Relaxed structures from a DFT study of interstitial Si in SiC (F-43m); 3C polytype

They can include metastable forms, forms that only their symmetry keeps from distorting, and reference structures, such as a clean host or a free molecule. Many lattices were held, and may come from another functional. Learned potentials proposed many of the starting structures, and made any amorphous part.

A supercell with the defect (108 C and 109 Si atoms, charge +1, net moment 1 μB), relaxed in HSE06:
217
Lattice="0 13.0701 0 -13.0701 0 0 0 0 13.0701" pbc="T T T"
Si -8.694 0.005 0.005
Si -6.531 2.184 -0.001
Si -2.18 2.188 0.027
Si -10.713 2.357 0.028
Si -13.065 4.377 0.005
Si -8.662 4.408 -0.001
Si -4.354 4.352 0
Si -10.886 6.539 -0.001
Si -6.535 6.536 -0.001
Si -2.184 6.532 0
Si -8.718 8.716 0
Si -0.011 8.686 -0.001
Si -2.35 10.721 0.015
Si -10.882 10.891 0.027
Si -6.538 10.886 0
Si -4.384 13.06 -0.001
C -7.619 1.097 1.096
C -3.265 1.074 1.081
C -5.442 3.266 1.09
C -1.075 3.269 1.091
C -9.706 3.364 1.137
C -3.267 5.44 1.09
C -11.973 5.451 1.096
C -7.603 5.468 1.099
C -9.804 7.628 1.09
C -5.468 7.603 1.099
C -1.097 7.616 1.098
C -3.36 9.71 1.132
C -11.996 9.805 1.081
C -7.63 9.803 1.09
C -9.801 11.995 1.091
C -5.454 11.973 1.098
C -11.803 1.267 1.191
C -1.246 11.824 1.175
Si -10.848 0.013 2.21
Si -13.057 2.222 2.21
Si -8.679 2.193 2.206
Si -4.358 2.176 2.179
Si -10.877 4.392 2.206
Si -6.524 4.362 2.185
Si -2.179 4.359 2.185
Si -8.708 6.546 2.185
Si -4.362 6.526 2.185
Si -0.002 6.535 2.187
Si -10.894 8.712 2.179
Si -6.544 8.708 2.185
Si -2.193 8.681 2.202
Si -8.711 10.891 2.185
Si -4.389 10.877 2.202
Si -0.015 10.859 2.199
Si -6.535 13.069 2.187
Si -2.212 13.055 2.199
C -1.08 1.082 3.244
C -11.988 11.99 3.244
C -9.776 1.103 3.289
C -5.444 1.088 3.268
C -11.967 3.294 3.289
C -7.605 3.278 3.284
C -3.266 3.263 3.263
C -5.443 5.442 3.275
C -1.089 5.444 3.27
C -9.792 5.465 3.284
C -11.982 7.627 3.268
C -7.628 7.627 3.275
C -3.278 7.606 3.283
C -9.807 9.805 3.263
C -5.464 9.792 3.283
C -1.101 9.78 3.282
C -7.627 11.982 3.271
C -3.29 11.969 3.282
Si -2.176 2.176 4.348
Si -10.894 10.894 4.348
Si -8.701 0.003 4.368
Si 0 0 4.351
Si -10.881 2.189 4.367
Si -6.523 2.181 4.364
Si -13.067 4.369 4.368
Si -8.704 4.366 4.365
Si -4.354 4.352 4.359
Si -10.889 6.547 4.364
Si -6.535 6.535 4.361
Si -2.182 6.525 4.364
Si -8.718 8.716 4.359
Si -4.366 8.704 4.364
Si -0.006 8.702 4.364
Si -6.545 10.888 4.364
Si -2.188 10.882 4.361
Si -4.368 13.065 4.364
C -11.979 1.091 5.44
C -3.265 1.087 5.438
C -1.088 3.265 5.439
C -1.092 7.614 5.448
C -11.984 9.805 5.438
C -3.276 9.795 5.448
C -9.805 11.982 5.439
C -5.456 11.978 5.448
C -1.091 11.979 5.439
C -7.614 1.092 5.451
C -9.794 3.276 5.45
C -5.438 3.266 5.451
C -7.62 5.45 5.452
C -3.268 5.437 5.45
C -11.978 5.456 5.451
C -9.804 7.632 5.451
C -5.451 7.619 5.451
C -7.634 9.803 5.45
Si -10.889 0.001 6.526
Si -6.534 -0.001 6.538
Si -8.702 2.184 6.532
Si -4.351 2.176 6.534
Si 0.001 2.182 6.526
Si -2.178 4.348 6.534
Si -10.886 4.368 6.532
Si -6.529 4.358 6.536
Si -8.712 6.541 6.536
Si -4.36 6.529 6.535
Si -0.001 6.537 6.538
Si -10.894 8.719 6.534
Si -6.541 8.71 6.535
Si -2.185 8.7 6.53
Si -8.722 10.892 6.534
Si -4.37 10.885 6.53
Si -0.004 10.888 6.527
Si -2.182 13.066 6.527
C -9.795 1.092 7.613
C -5.442 1.088 7.622
C -1.092 1.093 7.613
C -11.978 3.275 7.613
C -7.618 3.27 7.624
C -3.263 3.261 7.627
C -5.444 5.442 7.627
C -1.09 5.44 7.619
C -9.8 5.452 7.624
C -11.982 7.628 7.622
C -7.628 7.626 7.627
C -3.273 7.616 7.622
C -9.809 9.807 7.627
C -5.454 9.798 7.622
C -1.094 9.79 7.61
C -11.977 11.979 7.613
C -7.63 11.98 7.619
C -3.28 11.976 7.61
Si -8.704 0.007 8.698
Si -10.873 2.197 8.68
Si -6.526 2.181 8.707
Si -2.178 2.17 8.706
Si -13.063 4.367 8.698
Si -8.704 4.366 8.704
Si -4.354 4.351 8.711
Si -10.889 6.544 8.707
Si -6.536 6.534 8.708
Si -2.183 6.526 8.704
Si -8.719 8.716 8.711
Si -4.368 8.703 8.704
Si -0.011 8.705 8.702
Si -10.9 10.892 8.706
Si -6.544 10.887 8.704
Si -2.199 10.871 8.672
Si -4.365 13.059 8.702
Si -0.004 13.066 8.67
C -1.102 11.968 9.729
C -11.973 1.098 9.757
C -7.619 1.092 9.795
C -3.267 1.079 9.803
C -9.795 3.275 9.792
C -5.438 3.263 9.803
C -1.09 3.275 9.794
C -7.622 5.448 9.8
C -3.267 5.438 9.802
C -11.978 5.451 9.796
C -9.807 7.632 9.803
C -5.451 7.619 9.799
C -1.094 7.612 9.789
C -11.991 9.803 9.803
C -7.632 9.804 9.802
C -3.278 9.793 9.792
C -9.795 11.981 9.794
C -5.458 11.976 9.789
Si -10.838 0.049 10.822
Si -13.022 2.232 10.822
Si -0.076 10.857 10.84
Si -2.213 12.994 10.84
Si -6.534 -0.001 10.888
Si -8.684 2.205 10.873
Si -4.356 2.171 10.894
Si -10.865 4.386 10.873
Si -6.525 4.36 10.884
Si -2.177 4.359 10.894
Si -8.711 6.545 10.884
Si -4.365 6.525 10.885
Si -0.001 6.536 10.888
Si -10.899 8.715 10.894
Si -6.545 8.705 10.885
Si -2.204 8.673 10.872
Si -8.711 10.893 10.894
Si -4.398 10.866 10.872
C -9.771 1.123 11.986
C -5.45 1.09 11.98
C -1.05 1.086 11.983
C -11.947 3.299 11.986
C -7.613 3.281 11.98
C -3.252 3.252 11.981
C -5.443 5.44 11.979
C -1.088 5.446 11.98
C -9.789 5.457 11.98
C -11.98 7.62 11.98
C -7.631 7.627 11.979
C -3.287 7.607 11.98
C -1.125 9.737 11.983
C -9.818 9.818 11.981
C -5.463 9.783 11.98
C -3.334 11.945 11.983
C -11.984 12.02 11.983
C -7.624 11.982 11.98
Si -0.768 12.301 12.609
Si -12.329 0.741 12.676
Si -4.407 8.663 13.068
